Relaxed crystal structures

BiPtBr (P213), relaxed in r2SCAN+rVV10:
{"group": "P2_13", "cell": {"a": 6.73}, "sites": [["Pt", "4a", 0.9857, 0.9857, 0.9857], ["Bi", "4a", 0.3775, 0.3775, 0.3775], ["Br", "4a", 0.6334, 0.6334, 0.6334]]}

BiPtBr (F-43m), relaxed in r2SCAN+rVV10:
{"group": "F-43m", "cell": {"a": 11.167}, "sites": [["Pt", "16e", 0.1268, 0.1268, 0.1268], ["Bi", "16e", 0.8873, 0.8873, 0.8873], ["Br", "16e", 0.3709, 0.3709, 0.3709]]}

IrTeBr (C2/m), relaxed in r2SCAN+rVV10:
{"group": "C2/m", "cell": {"a": 13.357, "b": 3.792, "c": 6.837, "beta": 118.61}, "sites": [["Ir", "4i", 0.2476, 0, 0.2436], ["Te", "4i", 0.3636, 0, 0.03], ["Br", "4i", 0.1308, 0, 0.4653]]}

IrTeBr (F-43m), relaxed in r2SCAN+rVV10:
{"group": "F-43m", "cell": {"a": 10.902}, "sites": [["Ir", "16e", 0.1242, 0.1242, 0.1242], ["Te", "16e", 0.8881, 0.8881, 0.8881], ["Br", "16e", 0.3662, 0.3662, 0.3662]]}

IrSeBr (C2/m), relaxed in r2SCAN+rVV10:
{"group": "C2/m", "cell": {"a": 13.015, "b": 3.623, "c": 6.576, "beta": 118.63}, "sites": [["Ir", "4i", 0.2477, 0, 0.2358], ["Se", "4i", 0.3591, 0, 0.0264], ["Br", "4i", 0.1256, 0, 0.4557]]}

IrSeBr (R-3), no spin, relaxed in r2SCAN+rVV10:
{"group": "R-3", "cell": {"a": 6.288, "c": 34.357}, "sites": [["Ir", "6c", 0, 0, 0.3231], ["Ir", "6c", 0, 0, 0.0732], ["Ir", "6c", 0, 0, 0.4173], ["Se", "18f", 0.6382, 0.6739, 0.0398], ["Br", "18f", 0.3132, 0.3097, 0.121]]}

IrTeBr (R-3), no spin, relaxed in r2SCAN+rVV10:
{"group": "R-3", "cell": {"a": 6.61, "c": 35.222}, "sites": [["Ir", "6c", 0, 0, 0.3232], ["Ir", "6c", 0, 0, 0.0772], ["Ir", "6c", 0, 0, 0.4218], ["Te", "18f", 0.6381, 0.6718, 0.0424], ["Br", "18f", 0.3003, 0.3084, 0.1237]]}

IrSBr (R-3), relaxed in r2SCAN+rVV10:
{"group": "R-3", "cell": {"a": 6.052, "c": 33.894}, "sites": [["Ir", "6c", 0, 0, 0.3228], ["Ir", "6c", 0, 0, 0.0692], ["Ir", "6c", 0, 0, 0.4135], ["S", "18f", 0.6378, 0.6753, 0.0379], ["Br", "18f", 0.3212, 0.3098, 0.1192]]}

IrSBr (R-3), no spin, relaxed in r2SCAN+rVV10:
{"group": "R-3", "cell": {"a": 6.052, "c": 33.992}, "sites": [["Ir", "6c", 0, 0, 0.3438], ["Ir", "6c", 0, 0, 0.0689], ["Ir", "6c", 0, 0, 0.7467], ["S", "18f", 0.3625, 0.3246, 0.0377], ["Br", "18f", 0.6782, 0.6912, 0.1186]]}

IrSBr (C2/m), relaxed in r2SCAN+rVV10:
{"group": "C2/m", "cell": {"a": 12.979, "b": 3.49, "c": 6.443, "beta": 118.88}, "sites": [["Ir", "4i", 0.2468, 0, 0.2276], ["S", "4i", 0.3524, 0, 0.0239], ["Br", "4i", 0.1218, 0, 0.4453]]}

IrSBr (P-3), relaxed in r2SCAN+rVV10:
{"group": "P-3", "cell": {"a": 6.049, "c": 11.396}, "sites": [["Ir", "2d", "1/3", "2/3", 0.9687], ["Ir", "2c", 0, 0, 0.2061], ["Ir", "2d", "1/3", "2/3", 0.2385], ["S", "6g", 0.638, 0.6755, 0.1127], ["Br", "6g", 0.3219, 0.3105, 0.3547]]}
